Relaxed surfaces of LiGaAs4 (P41)

Miller indices refer to the conventional cell with roughly a = 5.5 Å, c = 20.0 Å. A slab's termination, or an adsorbate's site, needn't be the most stable one. Unless it was free, the lattice is the bulk crystal's, which may come from another functional.

A (001) slab (16 As, 4 Ga and 4 Li atoms), relaxed in r2SCAN with the first 12 atoms held:
24
Lattice="5.4328 0 0 0 5.4328 0 0 0 31.5395" pbc="T T F"
Li 4.815 4.61 11.876
As 1.121 0.954 12.174
As 3.013 0.07 13.352
As 0.256 2.862 13.42
Ga 3.758 1.973 14.806
As 2.006 3.762 14.817
Li 0.822 4.815 16.723
As 4.479 1.121 17.021
As 5.363 3.013 18.199
As 2.571 0.256 18.267
As 1.671 2.006 19.663
Ga 3.459 3.758 19.653
Li 4.754 0.468 7.126
As 1.146 4.107 7.191
As 0.064 2.463 8.5
As 2.806 5.172 8.567
Ga 1.955 1.701 9.94
As 3.728 3.448 9.981
Li 0.653 0.769 21.549
As 4.324 4.451 21.885
As 5.115 2.484 23.108
As 2.45 5.359 23.084
Ga 1.816 3.21 24.04
As 3.504 1.563 24.711

A (100) slab (32 As, 8 Ga and 8 Li atoms), relaxed in r2SCAN with the first 20 atoms held:
48
Lattice="5.4328 0 0 0 19.3859 0 0 0 24.7861" pbc="T T F"
As 1.671 3.832 10.387
Ga 3.758 18.361 10.42
As 3.427 8.679 10.722
Ga 1.973 13.515 10.718
As 4.479 1.19 11.272
As 1.121 15.729 11.439
Li 0.618 5.738 11.571
Li 4.61 10.585 11.775
As 2.571 2.436 12.137
As 3.013 16.907 12.323
As 2.42 7.214 12.463
As 2.862 12.129 12.649
Li 0.822 0.892 13.011
Li 4.815 15.431 13.215
As 4.312 6.036 13.347
As 0.954 10.883 13.514
Ga 3.459 3.822 14.068
As 2.006 18.371 14.064
Ga 1.675 8.668 14.366
As 3.762 13.525 14.399
As 2.287 7.245 6.973
As 3.059 11.424 7.615
As 4.293 6.285 7.66
As 0.838 10.847 8.106
Li 3.752 15.984 8.229
As 2.237 18.081 8.514
Ga 1.681 8.554 8.925
As 3.686 13.362 8.912
Ga 3.799 4.38 9.17
Li 2.184 1.095 9.294
As 5.319 2.35 9.301
As 0.323 17.029 9.533
As 5.103 7.237 9.777
As 0.072 12.108 10.018
As 5.361 2.415 14.768
As 0.33 16.93 15.009
As 5.11 7.336 15.254
Li 3.249 10.787 15.492
As 0.114 12.043 15.485
Ga 1.634 14.073 15.616
As 1.746 3.669 15.875
Ga 3.752 18.247 15.861
As 3.196 8.388 16.272
Li 1.68 6.292 16.557
As 4.595 1.154 16.68
As 1.139 15.978 17.126
As 2.374 1.731 17.171
As 3.146 16.938 17.813

A (101) slab (32 As, 8 Ga and 8 Li atoms), relaxed in r2SCAN with the first 20 atoms held:
48
Lattice="5.4328 0 0 0 20.1328 0 0 0 24.1115" pbc="T T F"
As 1.671 1.299 10.028
As 3.013 14.833 10.19
As 4.479 18.649 10.168
As 5.177 4.774 10.416
Li 4.815 13.171 10.651
As 3.762 11.016 11.276
As 2.571 19.615 11.337
Li 0.618 2.815 11.682
As 3.427 5.875 11.659
Li 0.822 17.893 11.761
As 0.07 9.334 11.85
As 2.006 15.773 12.261
As 0.256 14.186 12.751
As 2.42 3.996 12.94
Ga 1.973 10.533 12.96
Li 4.61 7.427 13.188
As 4.312 2.623 13.473
Ga 3.459 0.296 13.57
As 5.363 18.828 13.895
Ga 3.758 15.281 13.981
As 1.59 17.628 7.382
As 2.541 5.775 7.701
As 0.169 15.855 7.668
Ga 1.082 11.658 7.795
As 4.41 4.385 8.107
Li 4.068 8.06 8.329
As 5.424 0.114 8.586
Ga 3.774 2.055 8.845
Ga 3.433 16.848 8.801
As 1.109 14.042 8.976
As 2.749 10.199 9.209
As 0.884 8.668 9.703
Ga 1.708 6.318 9.928
As 2.612 8.581 14.448
As 1.118 12.536 14.354
As 0.815 6.967 14.872
Ga 1.879 4.793 15.186
As 1.723 19.949 15.31
As 4.567 17.165 15.418
As 2.778 13.718 15.616
As 5.276 3.283 15.748
Li 4.456 11.723 15.755
Li 1.518 16.147 16.222
Li 4.771 0.373 16.367
As 3.765 9.144 16.398
As 2.888 18.397 16.732
As 3.79 4.898 16.791
As 5.049 7.133 16.987

A (103) slab (48 As, 12 Ga and 12 Li atoms), relaxed in r2SCAN with the first 27 atoms held:
72
Lattice="5.4328 0 0 0 25.3269 0 0 0 26.2684" pbc="T T F"
Li 4.815 4.29 10.922
Li 4.61 23.338 10.859
As 3.013 5.994 11.188
As 5.177 18.571 11.397
Ga 1.675 20.204 11.609
Li 0.618 16.264 11.742
Ga 1.973 0.934 11.935
As 5.363 11.597 12.055
Ga 3.459 13.19 12.42
As 0.954 22.447 12.381
As 2.862 23.957 12.521
As 4.479 9.478 12.745
As 3.427 19.061 12.984
As 0.256 4.347 13.253
As 4.312 15.349 13.293
As 2.42 16.82 13.374
As 2.006 5.994 13.463
As 1.671 12.07 13.767
As 1.121 2.165 13.912
Li 0.822 8.132 13.884
As 2.571 9.875 14.208
As 0.07 22.131 14.587
Ga 3.758 4.836 14.825
As 3.762 23.9 14.759
Li 4.61 19.842 15.017
Li 4.815 0.794 15.08
As 3.013 2.498 15.347
As 4.685 22.865 6.991
As 3.956 7.065 7.512
Li 0.332 20.595 7.607
As 0.09 15.235 7.865
As 1.052 1.126 8.101
Ga 1.159 23.9 8.107
As 4.378 13.176 8.199
As 3.275 2.257 8.331
Ga 3.045 4.831 8.493
As 2.428 8.795 8.471
Ga 3.787 16.629 8.917
As 3.236 22.783 8.939
As 4.325 19.04 9.106
As 0.278 7.678 9.196
As 2.361 20.439 9.216
Li 0.69 11.906 9.568
As 1.101 5.5 9.775
As 1.78 15.533 9.751
As 2.743 13.34 9.993
As 0.231 0.381 10.263
As 3.862 2.042 10.675
Ga 3.57 8.414 10.694
As 5.226 15.085 15.559
Ga 1.72 16.672 15.782
Li 0.733 12.784 15.96
Ga 2.005 22.727 16.094
As 5.276 8.039 16.2
As 0.915 18.88 16.602
As 2.896 20.481 16.632
Ga 3.306 9.507 16.663
As 4.042 11.844 16.824
As 4.358 5.938 16.958
As 3.503 15.564 17.181
As 0.438 0.492 17.265
As 1.963 2.411 17.652
As 2.582 13.337 17.693
Ga 3.507 0.488 18.038
As 1.5 8.533 18.023
Li 0.94 4.835 18.091
As 1.795 24.043 18.246
As 2.691 6.545 18.614
Li 2.823 18.277 18.57
As 5.4 18.702 18.834
As 3.985 20.751 18.793
Li 1.261 20.993 18.837
